Relaxed structures from a DFT study of the Σ9 (221) twin boundary in B20 CoSi

They can include metastable forms and reference structures, such as a clean host or a free molecule. Learned potentials proposed many of the starting structures, and made any amorphous part.

One form of the boundary (72 Co and 72 Si atoms), relaxed in r2SCAN:
144
Lattice="6.1976 0 0 3.0988 9.2964 0 0 0 26.8433" pbc="T T T"
Si 6.152 1.562 0.234
Co 3.632 8.617 0.357
Co 7.639 5.392 0.54
Si 2.094 3.183 0.689
Co 5.187 6.471 0.842
Si 5.763 4.149 0.967
Si 3.636 0.976 1.066
Co 7.377 7.972 1.271
Si 3.061 6.728 1.715
Co 3.642 4.492 1.805
Co 1.436 1.255 1.976
Si 5.178 8.337 2.176
Co 5.181 2.338 2.281
Si 5.761 0.006 2.444
Si 6.731 6.143 2.541
Co 7.386 3.853 2.708
Si 3.059 2.588 3.146
Co 3.626 0.355 3.282
Co 4.549 6.425 3.488
Si 5.185 4.208 3.639
Co 8.288 7.492 3.754
Si 6.734 2.028 3.923
Si 2.686 5.188 3.884
Co 4.287 8.969 4.227
Si 6.143 7.741 4.632
Co 6.766 5.502 4.758
Co 4.499 2.315 4.912
Si 5.163 0.065 5.084
Co 2.128 3.382 5.178
Si 2.634 1.025 5.42
Si 3.661 7.196 5.567
Co 4.35 4.921 5.698
Co 0.503 1.421 6.028
Si 6.213 3.598 6.049
Co 7.624 7.44 6.266
Si 2.259 5.238 6.492
Si 3.522 3.03 6.992
Si 5.726 6.251 7.027
Co 4.226 0.747 7.065
Co 5.057 8.574 7.069
Si 6.305 0.482 7.941
Co 5.635 2.701 7.992
Co 4.081 4.874 8.338
Co 7.818 6.043 8.345
Si 7.143 8.204 8.335
Si 3.548 7.211 8.489
Si 2.588 1.163 8.572
Co 1.944 3.404 8.741
Si 6.226 4.605 9.2
Co 5.621 6.878 9.37
Co 4.773 0.807 9.609
Si 4.112 3.034 9.724
Co 4.134 9.022 9.836
Si 6.654 2.087 9.987
Si 2.574 5.176 10.137
Co 8.103 7.555 10.361
Si 6.234 8.78 10.75
Co 2.56 1.716 10.84
Co 4.764 4.93 11.002
Si 4.109 7.151 11.19
Co 7.208 3.846 11.339
Si 6.632 6.177 11.454
Si 5.683 0.058 11.58
Co 5.014 2.355 11.76
Si 3.142 3.596 12.206
Co 2.564 5.833 12.317
Co 4.759 9.073 12.491
Si 1.016 1.991 12.67
Co 7.208 7.99 12.805
Si 3.534 1.023 12.941
Si 5.657 4.182 13.017
Co 5.014 6.485 13.209
Si 3.145 7.735 13.655
Co 5.664 0.68 13.779
Co 1.658 3.904 13.962
Si 7.202 6.113 14.111
Co 4.11 2.826 14.263
Si 3.534 5.147 14.389
Si 5.661 8.32 14.487
Co 1.919 1.325 14.693
Si 6.236 2.569 15.136
Co 5.655 4.804 15.227
Co 7.86 8.042 15.398
Si 4.118 0.96 15.598
Co 4.115 6.959 15.703
Si 3.536 9.29 15.865
Si 2.565 3.153 15.962
Co 1.91 5.443 16.13
Si 6.238 6.708 16.568
Co 5.67 8.941 16.704
Co 4.748 2.871 16.909
Si 4.111 5.089 17.061
Co 1.009 1.804 17.175
Si 6.61 4.109 17.306
Si 2.562 7.269 17.344
Co 5.009 0.327 17.649
Si 3.153 1.555 18.054
Co 2.53 3.795 18.18
Co 4.798 6.981 18.333
Si 4.133 9.232 18.505
Co 7.168 5.915 18.599
Si 6.662 8.272 18.841
Si 5.635 2.1 18.988
Co 4.946 4.375 19.12
Si 3.083 5.698 19.471
Co 8.794 7.876 19.45
Co 1.672 1.857 19.687
Si 7.038 4.058 19.914
Si 3.57 3.045 20.449
Si 5.774 6.267 20.414
Co 4.24 0.722 20.491
Co 5.07 8.549 20.487
Co 3.661 6.595 21.414
Si 2.992 8.814 21.363
Si 2.153 1.092 21.757
Co 1.478 3.254 21.766
Co 5.215 4.423 21.76
Si 5.749 2.085 21.911
Si 6.709 8.134 21.993
Co 7.352 5.892 22.163
Si 3.071 4.691 22.622
Co 3.675 2.418 22.791
Co 4.524 8.489 23.031
Si 5.184 6.262 23.145
Co 5.162 0.275 23.257
Si 2.642 7.21 23.409
Si 6.723 4.12 23.558
Co 1.193 1.741 23.783
Si 3.063 0.517 24.171
Co 6.737 7.58 24.261
Co 4.532 4.366 24.423
Si 5.188 2.146 24.612
Co 2.088 5.45 24.761
Si 2.664 3.12 24.876
Si 3.613 9.239 25.002
Co 4.283 6.942 25.181
Si 6.155 5.7 25.628
Co 6.732 3.464 25.739
Co 4.538 0.224 25.912
Si 8.281 7.305 26.091
Co 2.089 1.307 26.227
Si 3.64 5.114 26.439
Si 5.762 8.274 26.362
Co 4.282 2.812 26.631

One form of the boundary (72 Co and 72 Si atoms), relaxed in r2SCAN:
144
Lattice="6.1976 0 0 3.0988 9.2964 0 0 0 26.6792" pbc="T T T"
Si 4.963 1.168 0.411
Co 8.642 8.227 0.522
Co 6.446 4.987 0.706
Si 7.088 2.777 0.869
Co 3.989 6.068 1.02
Si 4.575 3.74 1.143
Si 2.445 0.586 1.229
Co 6.19 7.575 1.437
Si 8.06 6.326 1.882
Co 2.445 4.087 1.987
Co 6.444 0.866 2.167
Si 3.988 7.947 2.323
Co 3.998 1.94 2.466
Si 7.671 8.915 2.607
Si 5.538 5.741 2.687
Co 6.192 3.435 2.907
Si 1.872 2.198 3.333
Co 5.551 9.256 3.429
Co 3.332 6.023 3.639
Si 3.993 3.8 3.798
Co 7.091 7.104 3.946
Si 7.677 4.774 4.076
Si 5.537 1.622 4.185
Co 3.068 8.626 4.321
Si 4.975 7.378 4.748
Co 5.549 5.119 4.869
Co 3.357 1.881 5.096
Si 7.102 8.953 5.316
Co 7.114 2.987 5.41
Si 1.463 0.664 5.465
Si 2.383 6.795 5.663
Co 3.107 4.427 5.834
Co 5.514 1.042 6.411
Si 5.037 3.291 6.395
Co 6.422 7.02 6.62
Si 4.484 5.894 6.725
Co 3.924 8.177 6.682
Si 7.151 4.893 6.819
Si 2.519 2.554 7.067
Co 3.05 0.162 7.341
Si 1.001 0.749 8.038
Co 6.687 3.014 8.014
Co 2.628 6.284 7.958
Si 8.227 8.541 8.1
Co 5.391 5.256 8.596
Si 4.828 7.569 8.603
Si 3.888 1.524 8.815
Co 3.08 3.745 8.925
Si 7.46 5.036 9.381
Co 6.884 7.285 9.468
Co 5.935 1.19 9.757
Si 5.282 3.414 9.85
Co 2.202 0.115 9.961
Si 1.606 2.461 10.124
Si 3.749 5.654 10.123
Co 3.117 7.912 10.273
Si 7.432 9.136 10.819
Co 3.736 2.118 10.993
Co 5.963 5.346 11.149
Si 5.315 7.545 11.263
Co 2.212 4.277 11.421
Si 7.833 6.606 11.529
Si 0.658 0.411 11.672
Co 6.202 2.764 11.882
Si 4.336 4.022 12.295
Co 3.758 6.253 12.374
Co 2.853 0.166 12.575
Si 2.194 2.393 12.761
Co 8.401 8.381 12.88
Si 4.723 1.417 13.029
Si 6.86 4.59 13.121
Co 6.204 6.887 13.307
Si 4.334 8.129 13.751
Co 0.654 1.069 13.862
Co 2.85 4.31 14.045
Si 2.208 6.519 14.209
Co 5.307 3.228 14.359
Si 4.722 5.557 14.482
Si 6.851 8.71 14.569
Co 3.107 1.722 14.777
Si 1.237 2.971 15.221
Co 6.852 5.21 15.327
Co 2.852 8.43 15.507
Si 5.308 1.349 15.663
Co 5.299 7.356 15.806
Si 1.626 0.382 15.947
Si 3.758 3.556 16.027
Co 3.104 5.861 16.247
Si 7.424 7.099 16.673
Co 3.745 0.041 16.769
Co 5.965 3.273 16.978
Si 5.303 5.496 17.137
Co 2.205 2.193 17.286
Si 1.62 4.523 17.415
Si 3.759 7.674 17.525
Co 6.228 0.67 17.661
Si 4.321 1.918 18.088
Co 3.747 4.177 18.209
Co 5.939 7.416 18.435
Si 2.194 0.343 18.656
Co 2.183 6.309 18.749
Si 7.834 8.633 18.805
Si 6.913 2.501 19.003
Co 6.189 4.869 19.173
Si 4.26 6.005 19.735
Co 3.782 8.254 19.751
Co 5.373 1.119 20.022
Co 2.875 2.276 19.96
Si 4.812 3.403 20.064
Si 2.146 4.404 20.159
Si 6.777 6.742 20.406
Co 6.246 9.134 20.681
Co 6.668 3.012 21.298
Si 1.07 0.756 21.439
Co 2.61 6.282 21.354
Si 8.296 8.547 21.377
Si 4.468 1.728 21.943
Co 3.906 4.04 21.936
Si 5.409 7.772 22.155
Co 6.216 5.552 22.265
Si 1.837 4.26 22.721
Co 2.412 2.012 22.808
Co 3.361 8.106 23.096
Si 4.014 5.882 23.19
Co 7.095 9.181 23.3
Si 5.547 3.642 23.462
Si 7.69 6.836 23.464
Co 6.179 1.385 23.612
Si 1.865 0.161 24.158
Co 5.561 7.178 24.332
Co 3.333 3.951 24.488
Si 3.982 1.752 24.602
Co 7.085 5.019 24.761
Si 1.464 2.69 24.868
Si 8.639 8.885 25.012
Co 3.095 6.533 25.221
Si 4.961 5.274 25.635
Co 5.538 3.044 25.714
Co 6.444 9.13 25.915
Si 7.102 6.903 26.1
Co 0.895 0.916 26.219
Si 4.574 7.879 26.369
Si 2.436 4.707 26.46
Co 3.092 2.41 26.647

One form of the boundary (72 Co and 72 Si atoms), relaxed in r2SCAN:
144
Lattice="6.1976 0 0 3.0988 9.2964 0 0 0 26.7915" pbc="T T T"
Si 6.281 1.583 0.255
Co 3.762 8.64 0.361
Co 7.766 5.413 0.541
Si 2.213 3.199 0.697
Co 5.315 6.487 0.841
Si 5.896 4.159 0.977
Si 3.762 1 1.057
Co 7.507 7.988 1.273
Si 3.188 6.75 1.707
Co 3.775 4.515 1.789
Co 1.55 1.271 2.023
Si 5.294 8.348 2.176
Co 5.32 2.352 2.312
Si 5.884 0.028 2.447
Si 6.857 6.162 2.542
Co 1.308 3.87 2.704
Si 3.197 2.62 3.118
Co 3.745 0.359 3.241
Co 4.675 6.449 3.479
Si 5.326 4.228 3.64
Si 2.804 5.229 3.84
Co 8.403 7.527 3.763
Si 6.857 2.005 4.091
Co 4.375 9.019 4.263
Si 6.254 7.766 4.653
Co 6.873 5.538 4.771
Co 4.696 2.338 4.906
Si 5.29 0.132 5.111
Co 2.262 3.446 5.076
Si 2.81 1.058 5.211
Si 3.769 7.17 5.534
Co 4.453 4.883 5.699
Si 6.392 3.559 6.048
Co 7.774 7.491 6.284
Si 2.352 5.281 6.475
Co 1.513 1.792 6.792
Co 4.105 0.739 7.029
Si 3.477 3.025 6.965
Si 5.757 6.236 6.997
Co 5.017 8.467 7.02
Si 6.2 0.495 7.8
Co 5.539 2.718 7.926
Co 3.963 4.858 8.326
Co 7.726 6.022 8.304
Si 7.059 8.196 8.319
Si 3.435 7.227 8.391
Si 2.454 1.069 8.65
Co 1.793 3.403 8.813
Si 6.102 4.614 9.176
Co 5.507 6.872 9.321
Co 4.661 0.796 9.571
Si 3.976 3.011 9.691
Co 3.98 8.976 9.797
Si 6.519 2.062 9.965
Si 2.461 5.168 10.116
Co 7.968 7.534 10.338
Si 6.099 8.749 10.729
Co 2.426 1.686 10.837
Co 4.643 4.92 10.974
Si 3.981 7.13 11.161
Co 7.088 3.832 11.323
Si 6.509 6.157 11.434
Si 5.55 0.037 11.551
Co 4.883 2.338 11.731
Si 3.018 3.582 12.184
Co 2.44 5.819 12.299
Co 4.628 9.05 12.467
Si 0.882 1.97 12.644
Co 7.082 7.97 12.789
Si 3.405 1.004 12.917
Si 5.53 4.165 12.985
Co 4.888 6.47 13.187
Si 3.016 7.714 13.65
Co 5.534 0.656 13.757
Co 1.531 3.883 13.937
Si 7.084 6.098 14.093
Co 3.982 2.809 14.237
Si 3.401 5.138 14.373
Si 5.535 8.296 14.452
Co 1.79 1.308 14.669
Si 6.108 2.546 15.103
Co 5.522 4.782 15.185
Co 7.746 8.025 15.419
Si 4.002 0.948 15.572
Co 3.976 6.944 15.708
Si 3.412 9.268 15.843
Si 2.439 3.134 15.938
Co 7.989 5.427 16.1
Si 6.099 6.676 16.513
Co 5.552 8.937 16.636
Co 4.622 2.848 16.875
Si 3.97 5.068 17.035
Co 0.894 1.769 17.159
Si 6.492 4.068 17.236
Si 2.439 7.292 17.487
Co 4.921 0.278 17.659
Si 3.042 1.53 18.049
Co 2.424 3.759 18.167
Co 4.601 6.959 18.302
Co 7.034 5.85 18.472
Si 4.006 9.164 18.507
Si 6.487 8.239 18.607
Si 5.528 2.126 18.93
Co 4.843 4.414 19.095
Si 2.905 5.737 19.444
Co 1.523 1.805 19.68
Si 6.944 4.015 19.871
Co 7.784 7.505 20.188
Co 4.279 0.829 20.416
Si 3.539 3.06 20.393
Si 5.82 6.272 20.361
Co 5.192 8.557 20.425
Si 3.096 8.802 21.196
Co 3.757 6.579 21.322
Si 2.238 1.101 21.714
Co 1.57 3.274 21.699
Co 5.334 4.439 21.722
Si 5.862 2.069 21.787
Si 6.842 8.227 22.046
Co 7.503 5.893 22.209
Si 3.194 4.683 22.572
Co 3.789 2.425 22.716
Co 4.636 8.501 22.967
Si 5.321 6.286 23.087
Co 5.316 0.321 23.193
Si 2.777 7.234 23.36
Si 6.835 4.128 23.512
Co 1.328 1.763 23.733
Si 3.197 0.547 24.125
Co 6.87 7.61 24.233
Co 4.653 4.376 24.369
Si 5.316 2.166 24.557
Co 2.209 5.464 24.719
Si 2.788 3.139 24.829
Si 3.747 9.26 24.947
Co 4.413 6.959 25.126
Si 6.279 5.714 25.58
Co 6.856 3.477 25.695
Co 4.669 0.246 25.862
Si 8.414 7.326 26.04
Co 2.215 1.326 26.185
Si 5.891 8.293 26.313
Si 3.767 5.131 26.381
Co 4.409 2.827 26.583

The cleaved cell (72 Co and 72 Si atoms, net moment 13.5 μB), relaxed in r2SCAN:
144
Lattice="6.1976 0 0 3.0988 9.2964 0 0 0 39.8433" pbc="T T F"
Co 4.1 0.845 6.706
Si 3.495 3.032 6.771
Si 6.201 0.477 7.358
Co 5.665 2.707 7.538
Si 7.187 8.146 7.737
Co 7.939 5.998 7.758
Si 2.346 1.175 7.999
Co 4.059 4.869 7.993
Si 3.594 7.178 8.029
Co 1.929 3.427 8.428
Si 6.24 4.677 8.631
Co 5.686 6.87 8.899
Co 4.8 0.82 9.193
Si 4.12 3.026 9.283
Co 4.076 8.994 9.326
Si 6.641 2.083 9.527
Si 2.571 5.225 9.671
Co 8.102 7.551 9.853
Si 6.218 8.774 10.206
Co 2.562 1.708 10.338
Co 4.796 4.942 10.553
Si 4.13 7.148 10.7
Co 7.22 3.834 10.888
Si 6.639 6.189 10.98
Si 5.677 0.044 11.117
Co 4.995 2.368 11.307
Si 3.144 3.615 11.737
Co 2.568 5.852 11.849
Co 4.768 9.071 11.997
Si 1.02 1.982 12.2
Co 7.212 7.987 12.327
Si 3.534 1.014 12.465
Si 5.664 4.19 12.554
Co 5.013 6.492 12.739
Si 3.15 7.741 13.183
Co 5.669 0.68 13.309
Co 1.66 3.912 13.49
Si 7.204 6.12 13.642
Co 4.116 2.824 13.796
Si 3.538 5.152 13.92
Si 5.664 8.326 14.01
Co 1.922 1.326 14.223
Si 6.239 2.572 14.662
Co 5.659 4.807 14.758
Co 7.863 8.042 14.927
Si 4.121 0.958 15.123
Co 4.123 6.961 15.234
Si 3.542 9.289 15.393
Si 2.57 3.155 15.482
Co 1.915 5.444 15.663
Si 6.245 6.712 16.099
Co 5.674 8.944 16.236
Co 4.752 2.872 16.453
Si 4.116 5.094 16.589
Co 1.009 1.814 16.718
Si 6.609 4.116 16.83
Si 2.562 7.27 16.874
Co 5.022 0.326 17.168
Si 3.166 1.547 17.583
Co 2.535 3.787 17.697
Co 4.804 6.985 17.877
Si 4.143 9.239 18.038
Co 7.162 5.905 18.144
Si 6.67 8.271 18.378
Si 5.637 2.097 18.531
Co 4.939 4.389 18.656
Si 3.08 5.699 19.037
Co 8.812 7.876 18.981
Co 1.695 1.862 19.215
Si 7.033 4.05 19.454
Co 4.236 0.721 20.014
Si 3.578 3.032 19.993
Si 5.777 6.277 19.968
Co 5.059 8.551 20.027
Si 2.979 8.808 20.918
Co 3.663 6.601 20.978
Si 2.15 1.092 21.3
Co 1.47 3.253 21.319
Co 5.228 4.421 21.324
Si 5.738 2.073 21.455
Si 6.707 8.139 21.542
Co 7.35 5.893 21.719
Si 3.068 4.698 22.181
Co 3.664 2.435 22.341
Co 4.527 8.495 22.584
Si 5.185 6.269 22.704
Co 5.166 0.285 22.826
Si 2.646 7.219 22.969
Si 6.735 4.117 23.122
Co 1.213 1.748 23.335
Si 3.068 0.514 23.728
Co 6.743 7.582 23.814
Co 4.539 4.366 23.978
Si 5.192 2.15 24.174
Co 2.094 5.453 24.321
Si 2.672 3.127 24.445
Si 3.619 9.244 24.559
Co 4.289 6.946 24.74
Si 6.161 5.703 25.178
Co 6.739 3.463 25.302
Co 4.54 0.227 25.475
Si 8.288 7.313 25.643
Co 2.093 1.313 25.787
Si 5.765 8.282 25.914
Si 3.645 5.119 25.999
Co 4.288 2.818 26.201
Si 6.157 1.563 26.642
Co 3.637 8.624 26.761
Co 7.645 5.395 26.937
Si 2.101 3.184 27.103
Co 5.189 6.479 27.238
Si 5.768 4.15 27.367
Si 3.644 0.982 27.474
Co 7.386 7.982 27.669
Si 3.064 6.738 28.115
Co 3.644 4.501 28.217
Co 1.447 1.269 28.391
Si 5.187 8.355 28.566
Co 5.183 2.336 28.696
Si 5.767 0.016 28.866
Si 6.74 6.164 28.897
Co 7.399 3.838 29.145
Si 3.065 2.588 29.59
Co 3.644 0.361 29.696
Co 4.526 6.435 29.908
Si 5.187 4.195 30.006
Co 8.305 7.517 30.207
Si 2.683 5.179 30.309
Si 6.731 1.998 30.362
Co 4.28 8.988 30.581
Co 6.725 5.532 31.039
Si 6.165 7.795 31.033
Co 4.535 2.308 31.382
Co 2.103 3.395 31.644
Si 5.151 0.046 31.738
Si 2.694 1.075 31.851
Co 4.326 4.813 32.023
Si 3.597 7.159 32.008
Co 0.576 1.406 32.465
Si 6.166 3.591 32.518
Co 7.59 7.356 32.741
Si 2.184 5.287 32.908
Co 5.124 8.522 32.959
Si 5.65 6.278 33.137

The cleaved cell (72 Co and 72 Si atoms, net moment 0.7 μB), relaxed in r2SCAN:
144
Lattice="6.1976 0 0 3.0988 9.2964 0 0 0 39.8433" pbc="T T F"
Co 4.085 0.836 6.802
Si 5.661 6.318 6.825
Si 3.502 3.054 6.899
Co 5.049 8.591 7.167
Si 6.21 0.494 7.401
Co 5.657 2.699 7.686
Co 7.879 5.945 7.84
Si 7.244 8.109 7.769
Si 3.551 7.185 8.008
Co 4.099 4.902 8.092
Si 2.406 1.234 8.172
Co 1.952 3.425 8.598
Si 6.246 4.63 8.8
Co 5.677 6.874 9.119
Co 4.807 0.82 9.311
Si 4.137 3.029 9.412
Co 4.084 8.978 9.567
Si 6.642 2.07 9.661
Si 2.581 5.235 9.803
Co 8.092 7.545 9.937
Si 6.251 8.781 10.388
Co 2.567 1.692 10.488
Co 4.821 4.937 10.687
Si 4.106 7.133 10.866
Co 7.211 3.81 11.044
Si 6.654 6.19 11.159
Si 5.656 0.045 11.26
Co 4.976 2.38 11.445
Si 3.137 3.616 11.899
Co 2.572 5.841 11.991
Co 4.771 9.09 12.15
Si 1.01 1.985 12.368
Co 7.22 7.99 12.489
Si 3.54 1.011 12.636
Si 5.663 4.191 12.716
Co 5.014 6.495 12.899
Si 3.151 7.741 13.342
Co 5.667 0.682 13.459
Co 1.658 3.911 13.65
Si 7.209 6.121 13.804
Co 4.116 2.826 13.953
Si 3.538 5.152 14.082
Si 5.668 8.322 14.172
Co 1.922 1.319 14.378
Si 6.239 2.572 14.824
Co 5.66 4.809 14.919
Co 7.866 8.044 15.087
Si 4.121 0.96 15.286
Co 4.123 6.962 15.392
Si 2.57 3.155 15.643
Si 3.543 9.288 15.554
Co 1.917 5.445 15.822
Si 6.246 6.712 16.26
Co 5.675 8.943 16.396
Co 4.752 2.872 16.611
Si 4.116 5.094 16.75
Co 1.008 1.815 16.874
Si 6.609 4.116 16.992
Si 2.563 7.269 17.035
Co 5.022 0.325 17.326
Si 3.165 1.547 17.745
Co 2.535 3.788 17.856
Co 4.804 6.986 18.034
Si 4.143 9.241 18.198
Co 7.163 5.906 18.303
Si 6.672 8.271 18.54
Si 5.637 2.098 18.692
Co 4.94 4.39 18.816
Co 8.813 7.878 19.14
Si 3.08 5.7 19.196
Co 1.693 1.862 19.374
Si 7.035 4.051 19.615
Si 5.776 6.276 20.128
Co 4.234 0.721 20.172
Si 3.577 3.031 20.151
Co 5.059 8.549 20.186
Co 3.662 6.599 21.138
Si 2.978 8.806 21.079
Si 2.149 1.09 21.458
Co 1.47 3.251 21.479
Co 5.226 4.418 21.486
Si 5.74 2.07 21.614
Si 6.706 8.137 21.702
Co 7.347 5.889 21.877
Si 3.066 4.697 22.341
Co 3.664 2.435 22.496
Co 4.527 8.493 22.743
Si 5.184 6.267 22.864
Co 5.167 0.283 22.986
Si 2.646 7.216 23.129
Si 6.736 4.115 23.284
Co 1.217 1.744 23.494
Si 3.068 0.509 23.889
Co 6.743 7.578 23.974
Co 4.539 4.362 24.134
Si 5.192 2.146 24.333
Co 2.094 5.451 24.48
Si 2.672 3.124 24.605
Si 3.62 9.24 24.721
Co 4.289 6.941 24.899
Si 6.161 5.701 25.342
Co 6.738 3.46 25.463
Co 4.541 0.222 25.632
Si 8.289 7.309 25.804
Co 2.092 1.311 25.948
Si 5.766 8.277 26.078
Si 3.643 5.115 26.157
Co 4.287 2.814 26.353
Si 6.156 1.558 26.8
Co 3.642 8.623 26.921
Co 7.64 5.391 27.104
Si 2.097 3.18 27.262
Co 5.191 6.474 27.398
Si 5.766 4.151 27.529
Si 3.644 0.976 27.632
Co 7.388 7.978 27.822
Si 3.064 6.731 28.26
Co 3.64 4.49 28.368
Co 1.439 1.256 28.558
Si 5.195 8.34 28.745
Co 5.184 2.334 28.843
Si 5.764 0.007 29.027
Si 6.738 6.168 29.09
Co 7.393 3.84 29.311
Si 3.066 2.585 29.727
Co 3.636 0.353 29.843
Co 4.549 6.418 30.026
Si 5.194 4.197 30.169
Co 8.291 7.505 30.318
Si 2.663 5.201 30.439
Si 6.71 1.997 30.503
Co 4.306 8.923 30.809
Co 6.728 5.529 31.275
Si 6.176 7.772 31.313
Co 4.488 2.305 31.525
Si 5.139 0.074 31.844
Co 2.135 3.396 31.78
Si 2.63 1.051 31.967
Si 3.64 7.123 32.039
Co 4.261 4.863 32.131
Co 0.542 1.484 32.573
Si 6.136 3.625 32.617
Co 7.725 7.426 32.873
Si 2.185 5.317 33.041

One form of the boundary (72 Co and 72 Si atoms, net moment 4.6 μB), relaxed in r2SCAN:
144
Lattice="6.1976 0 0 3.0988 9.2964 0 0 0 26.906" pbc="T T T"
Si 6.15 1.561 0.234
Co 3.632 8.617 0.356
Co 7.64 5.391 0.538
Si 2.096 3.182 0.69
Co 5.186 6.471 0.845
Si 5.763 4.148 0.967
Si 3.636 0.977 1.066
Co 7.378 7.973 1.273
Si 3.061 6.727 1.71
Co 3.643 4.493 1.804
Co 1.437 1.257 1.975
Si 5.179 8.341 2.173
Co 5.179 2.338 2.285
Si 5.758 0.009 2.442
Si 6.731 6.143 2.531
Co 7.386 3.854 2.712
Si 3.057 2.588 3.148
Co 3.626 0.356 3.288
Co 4.548 6.426 3.502
Si 5.185 4.205 3.638
Co 8.293 7.484 3.766
Si 6.74 2.029 3.924
Si 2.692 5.183 3.879
Co 4.279 8.973 4.217
Si 6.136 7.752 4.634
Co 6.765 5.512 4.746
Co 4.497 2.315 4.926
Si 5.158 0.059 5.088
Co 2.138 3.394 5.192
Si 2.631 1.028 5.429
Si 3.664 7.202 5.582
Co 4.362 4.91 5.706
Co 0.489 1.423 6.03
Si 6.221 3.599 6.086
Co 7.608 7.437 6.265
Si 2.267 5.248 6.504
Si 3.525 3.023 7.017
Si 5.724 6.269 7.041
Co 4.243 0.749 7.076
Co 5.067 8.579 7.062
Si 6.325 0.494 7.969
Co 5.64 2.699 8.028
Si 7.152 8.208 8.348
Co 4.076 4.88 8.376
Co 7.832 6.046 8.368
Si 3.562 7.228 8.505
Si 2.597 1.161 8.594
Co 1.955 3.408 8.77
Si 6.236 4.6 9.231
Co 5.638 6.863 9.387
Co 4.776 0.805 9.633
Si 4.118 3.03 9.755
Co 4.136 9.016 9.875
Si 6.656 2.083 10.021
Si 2.567 5.183 10.173
Co 8.087 7.555 10.382
Si 6.235 8.789 10.78
Co 2.559 1.72 10.868
Co 4.763 4.936 11.024
Si 4.109 7.151 11.222
Co 7.208 3.848 11.371
Si 6.631 6.174 11.493
Si 5.682 0.058 11.609
Co 5.013 2.357 11.791
Si 3.141 3.598 12.235
Co 2.563 5.837 12.35
Co 4.76 9.075 12.524
Si 1.016 1.991 12.7
Co 7.21 7.99 12.834
Si 3.534 1.024 12.971
Si 5.656 4.182 13.048
Co 5.014 6.483 13.241
Si 3.146 7.736 13.687
Co 5.664 0.679 13.809
Co 1.656 3.905 13.991
Si 7.201 6.115 14.143
Co 4.11 2.825 14.298
Si 3.533 5.149 14.42
Si 5.661 8.32 14.519
Co 1.918 1.323 14.726
Si 6.235 2.57 15.163
Co 5.654 4.803 15.257
Co 7.86 8.04 15.428
Si 4.118 0.956 15.626
Co 4.117 6.959 15.738
Si 3.538 9.287 15.895
Si 2.566 3.153 15.984
Co 1.91 5.442 16.165
Si 6.24 6.708 16.601
Co 5.67 8.94 16.741
Co 4.748 2.87 16.955
Si 4.112 5.091 17.091
Co 1.003 1.812 17.219
Si 6.605 4.114 17.332
Si 2.556 7.267 17.377
Co 5.018 0.324 17.67
Si 3.161 1.544 18.087
Co 2.531 3.784 18.199
Co 4.799 6.982 18.379
Si 4.138 9.238 18.541
Co 7.158 5.902 18.645
Si 6.666 8.268 18.882
Si 5.632 2.095 19.035
Co 4.935 4.386 19.159
Si 3.075 5.697 19.539
Co 8.808 7.874 19.483
Co 1.688 1.86 19.718
Si 7.029 4.048 19.957
Co 4.23 0.717 20.515
Si 3.572 3.028 20.494
Si 5.771 6.273 20.47
Co 5.053 8.547 20.529
Si 2.972 8.803 21.422
Co 3.657 6.597 21.481
Si 2.144 1.088 21.801
Co 1.464 3.25 21.821
Co 5.22 4.416 21.829
Si 5.735 2.068 21.958
Si 6.699 8.136 22.047
Co 7.341 5.888 22.223
Si 3.06 4.696 22.684
Co 3.659 2.433 22.84
Co 4.521 8.491 23.086
Si 5.179 6.266 23.208
Co 5.16 0.281 23.328
Si 2.64 7.214 23.474
Si 6.73 4.113 23.626
Co 1.209 1.742 23.835
Si 3.062 0.508 24.233
Co 6.737 7.577 24.321
Co 4.533 4.361 24.477
Si 5.187 2.145 24.675
Co 2.088 5.449 24.824
Si 2.666 3.122 24.946
Si 3.614 9.238 25.062
Co 4.283 6.94 25.244
Si 6.155 5.699 25.688
Co 6.733 3.46 25.803
Co 4.537 0.222 25.977
Si 8.281 7.306 26.153
Co 2.087 1.307 26.287
Si 5.762 8.273 26.424
Si 3.641 5.114 26.501
Co 4.282 2.813 26.694
